Relaxed structures from a DFT study of HCOOH adsorbed on Si(100)-(2×1), with one H on each dimer atom

They can include metastable forms and reference structures, such as a clean host or a free molecule. Learned potentials proposed many of the starting structures, and made any amorphous part.

A slab (CH26O2Si56), relaxed in r2SCAN+rVV10 with the first 32 atoms held:
85
Lattice="10.8715 0 0 0 10.8715 0 0 0 27" pbc="T T F"
H 0.806 0.806 5.006
H 6.239 0.804 5
H 1.912 1.912 5.006
H 7.35 1.914 5
H 3.524 3.524 5.006
H 8.957 3.522 5
H 4.63 4.63 5.006
H 10.068 4.632 5
H 0.804 6.239 5
H 6.242 6.242 5.006
H 7.348 7.348 5.006
H 1.914 7.35 5
H 3.522 8.957 5
H 8.959 8.959 5.006
H 4.632 10.068 5
H 10.066 10.066 5.006
Si 0 0 5.928
Si 5.436 0 5.928
Si 2.718 2.718 5.928
Si 8.154 2.718 5.928
Si 0 5.436 5.928
Si 5.436 5.436 5.928
Si 2.718 8.154 5.928
Si 8.154 8.154 5.928
Si 4.077 1.359 7.287
Si 9.513 1.359 7.287
Si 1.359 4.077 7.287
Si 6.795 4.077 7.287
Si 4.077 6.795 7.287
Si 9.513 6.795 7.287
Si 1.359 9.513 7.287
Si 6.795 9.513 7.287
Si 8.132 0.023 8.644
Si 5.458 2.696 8.643
Si 10.849 2.741 8.644
Si 8.176 5.414 8.643
Si 2.694 5.462 8.644
Si 0.025 8.132 8.644
Si 5.411 8.177 8.644
Si 2.741 10.847 8.644
Si 1.357 1.356 9.918
Si 4.079 4.082 9.916
Si 6.792 6.793 9.918
Si 9.515 9.514 9.919
Si 6.793 1.358 10.081
Si 9.515 4.08 10.082
Si 1.364 6.802 10.087
Si 4.069 9.505 10.086
Si 2.716 2.722 11.224
Si 5.43 5.442 11.239
Si 8.152 8.155 11.229
Si 0.006 10.866 11.242
Si 8.152 2.72 11.476
Si 0.003 5.443 11.481
Si 2.719 8.151 11.506
Si 5.432 10.864 11.476
Si 9.582 1.286 12.715
Si 4.005 1.437 12.709
Si 1.439 4.008 12.717
Si 6.721 4.153 12.717
Si 4.153 6.715 12.75
Si 9.435 6.874 12.72
Si 6.864 9.432 12.72
Si 1.28 9.582 12.752
Si 2.196 0.537 13.917
Si 0.493 2.23 13.929
Si 4.936 3.215 13.933
Si 3.234 4.912 13.948
Si 7.652 5.939 13.938
Si 10.34 8.671 13.947
Si 8.644 10.374 13.934
Si 5.951 7.641 13.951
O 2.69 8.052 15.173
H 2.594 0.243 15.335
H 0.128 2.599 15.33
H 5.313 2.825 15.325
H 8.036 5.558 15.33
H 8.266 10.754 15.329
H 2.859 5.224 15.357
H 5.611 8.021 15.353
H 10.665 8.298 15.355
C 2.464 8.016 16.355
H 2.265 9.865 16.54
H 2.427 7.096 16.954
O 2.222 9.079 17.119

A slab (CH26O2Si56), relaxed in r2SCAN+rVV10 with the first 32 atoms held:
85
Lattice="10.8715 0 0 0 10.8715 0 0 0 27" pbc="T T F"
H 0.806 0.806 5.006
H 6.239 0.804 5
H 1.912 1.912 5.006
H 7.35 1.914 5
H 3.524 3.524 5.006
H 8.957 3.522 5
H 4.63 4.63 5.006
H 10.068 4.632 5
H 0.804 6.239 5
H 6.242 6.242 5.006
H 7.348 7.348 5.006
H 1.914 7.35 5
H 3.522 8.957 5
H 8.959 8.959 5.006
H 4.632 10.068 5
H 10.066 10.066 5.006
Si 0 0 5.928
Si 5.436 0 5.928
Si 2.718 2.718 5.928
Si 8.154 2.718 5.928
Si 0 5.436 5.928
Si 5.436 5.436 5.928
Si 2.718 8.154 5.928
Si 8.154 8.154 5.928
Si 4.077 1.359 7.287
Si 9.513 1.359 7.287
Si 1.359 4.077 7.287
Si 6.795 4.077 7.287
Si 4.077 6.795 7.287
Si 9.513 6.795 7.287
Si 1.359 9.513 7.287
Si 6.795 9.513 7.287
Si 8.132 0.025 8.644
Si 5.461 2.695 8.644
Si 10.847 2.741 8.644
Si 8.177 5.412 8.644
Si 2.696 5.459 8.643
Si 0.023 8.131 8.643
Si 5.414 8.175 8.644
Si 2.741 10.849 8.643
Si 1.355 1.356 9.916
Si 4.081 4.079 9.918
Si 6.794 6.792 9.919
Si 9.515 9.515 9.918
Si 6.803 1.366 10.086
Si 9.506 4.072 10.087
Si 1.357 6.792 10.082
Si 4.079 9.514 10.081
Si 10.866 0.005 11.239
Si 2.715 2.719 11.224
Si 5.442 5.429 11.242
Si 8.154 8.155 11.229
Si 5.444 0.003 11.476
Si 8.158 2.716 11.506
Si 10.865 5.432 11.481
Si 2.716 8.155 11.476
Si 9.594 1.282 12.749
Si 4 1.431 12.709
Si 1.429 3.996 12.717
Si 4.151 6.725 12.716
Si 9.434 6.871 12.721
Si 6.876 9.442 12.72
Si 1.284 9.586 12.717
Si 6.726 4.155 12.752
Si 2.223 0.499 13.932
Si 0.526 2.2 13.947
Si 4.901 3.238 13.917
Si 3.207 4.942 13.929
Si 7.637 5.966 13.948
Si 5.934 7.662 13.935
Si 10.369 8.654 13.938
Si 8.667 10.355 13.95
O 8.264 2.741 15.159
H 2.612 0.122 15.325
H 5.196 2.841 15.335
H 2.838 5.307 15.331
H 5.555 8.041 15.329
H 10.75 8.271 15.331
H 0.215 2.575 15.357
H 8.008 5.637 15.357
H 8.286 10.695 15.352
C 8.303 2.941 16.346
H 6.453 3.122 16.54
H 9.224 2.97 16.942
O 7.241 3.158 17.118

A slab (CH26O2Si56), relaxed in r2SCAN+rVV10 with the first 32 atoms held:
85
Lattice="10.8715 0 0 0 10.8715 0 0 0 27" pbc="T T F"
H 0.806 0.806 5.006
H 6.239 0.804 5
H 1.912 1.912 5.006
H 7.35 1.914 5
H 3.524 3.524 5.006
H 8.957 3.522 5
H 4.63 4.63 5.006
H 10.068 4.632 5
H 0.804 6.239 5
H 6.242 6.242 5.006
H 7.348 7.348 5.006
H 1.914 7.35 5
H 3.522 8.957 5
H 8.959 8.959 5.006
H 4.632 10.068 5
H 10.066 10.066 5.006
Si 0 0 5.928
Si 5.436 0 5.928
Si 2.718 2.718 5.928
Si 8.154 2.718 5.928
Si 0 5.436 5.928
Si 5.436 5.436 5.928
Si 2.718 8.154 5.928
Si 8.154 8.154 5.928
Si 4.077 1.359 7.287
Si 9.513 1.359 7.287
Si 1.359 4.077 7.287
Si 6.795 4.077 7.287
Si 4.077 6.795 7.287
Si 9.513 6.795 7.287
Si 1.359 9.513 7.287
Si 6.795 9.513 7.287
Si 8.131 0.023 8.644
Si 5.46 2.694 8.643
Si 10.849 2.742 8.643
Si 8.175 5.413 8.643
Si 2.694 5.46 8.644
Si 0.024 8.13 8.644
Si 5.412 8.177 8.643
Si 2.74 10.851 8.643
Si 1.36 1.362 9.92
Si 4.077 4.076 9.916
Si 6.793 6.794 9.919
Si 9.513 9.511 9.918
Si 6.795 1.358 10.085
Si 9.512 4.078 10.082
Si 1.358 6.795 10.085
Si 4.076 9.514 10.081
Si 2.722 2.72 11.236
Si 5.434 5.433 11.235
Si 8.154 8.152 11.234
Si 0.002 10.87 11.233
Si 8.158 2.716 11.483
Si 10.869 5.435 11.485
Si 2.717 8.158 11.482
Si 5.439 10.865 11.484
Si 9.589 1.279 12.724
Si 4.002 1.426 12.722
Si 1.436 4.005 12.727
Si 6.726 4.153 12.723
Si 4.154 6.729 12.722
Si 9.436 6.87 12.728
Si 6.872 9.431 12.728
Si 1.282 9.589 12.728
Si 2.211 0.508 13.947
Si 0.506 2.211 13.939
Si 4.929 3.222 13.921
Si 3.226 4.95 13.946
Si 7.645 5.943 13.948
Si 10.366 8.658 13.949
Si 8.662 10.362 13.945
Si 5.942 7.646 13.953
H 2.589 0.137 15.343
H 0.123 2.587 15.333
H 5.309 2.839 15.322
H 8.022 5.559 15.34
H 5.562 8.024 15.344
H 10.743 8.281 15.342
H 8.284 10.743 15.338
O 2.844 5.438 15.481
H 2.555 3.533 16.241
C 2.791 4.55 16.591
H 4.638 4.069 16.849
O 3.969 4.572 17.328
H 2.002 4.908 17.251

A slab (CH26O2Si56), relaxed in r2SCAN+rVV10 with the first 32 atoms held:
85
Lattice="10.8715 0 0 0 10.8715 0 0 0 27" pbc="T T F"
H 0.806 0.806 5.006
H 6.239 0.804 5
H 1.912 1.912 5.006
H 7.35 1.914 5
H 3.524 3.524 5.006
H 8.957 3.522 5
H 4.63 4.63 5.006
H 10.068 4.632 5
H 0.804 6.239 5
H 6.242 6.242 5.006
H 7.348 7.348 5.006
H 1.914 7.35 5
H 3.522 8.957 5
H 8.959 8.959 5.006
H 4.632 10.068 5
H 10.066 10.066 5.006
Si 0 0 5.928
Si 5.436 0 5.928
Si 2.718 2.718 5.928
Si 8.154 2.718 5.928
Si 0 5.436 5.928
Si 5.436 5.436 5.928
Si 2.718 8.154 5.928
Si 8.154 8.154 5.928
Si 4.077 1.359 7.287
Si 9.513 1.359 7.287
Si 1.359 4.077 7.287
Si 6.795 4.077 7.287
Si 4.077 6.795 7.287
Si 9.513 6.795 7.287
Si 1.359 9.513 7.287
Si 6.795 9.513 7.287
Si 8.132 0.023 8.644
Si 5.461 2.694 8.643
Si 10.849 2.741 8.645
Si 8.174 5.413 8.643
Si 2.695 5.46 8.644
Si 0.025 8.13 8.643
Si 5.412 8.178 8.645
Si 2.74 10.85 8.643
Si 1.359 1.358 9.92
Si 4.078 4.075 9.915
Si 6.791 6.793 9.92
Si 9.517 9.513 9.917
Si 6.797 1.36 10.085
Si 9.509 4.078 10.082
Si 1.359 6.796 10.085
Si 4.075 9.516 10.083
Si 2.725 2.714 11.232
Si 5.436 5.427 11.238
Si 8.159 8.151 11.229
Si 0.004 10.868 11.238
Si 5.434 0.004 11.484
Si 8.157 2.716 11.487
Si 10.867 5.436 11.48
Si 2.716 8.16 11.485
Si 9.594 1.28 12.728
Si 4.005 1.438 12.734
Si 1.428 3.995 12.71
Si 6.717 4.144 12.731
Si 4.142 6.716 12.72
Si 9.441 6.875 12.728
Si 6.881 9.445 12.711
Si 1.282 9.587 12.737
Si 0.51 2.211 13.947
Si 3.189 4.935 13.947
Si 7.653 5.935 13.94
Si 5.959 7.644 13.909
Si 8.665 10.361 13.944
Si 2.214 0.507 13.951
Si 4.922 3.236 13.953
Si 10.368 8.657 13.96
H 2.595 0.128 15.344
H 0.13 2.596 15.337
H 8.012 5.577 15.344
H 5.586 8.039 15.308
H 8.273 10.741 15.334
H 5.294 2.863 15.352
H 3.568 7.946 15.399
H 10.73 8.28 15.355
O 2.624 5.308 15.458
O 2.822 7.595 15.9
C 3.14 6.301 16.325
H 4.226 6.181 16.43
H 2.648 6.145 17.285
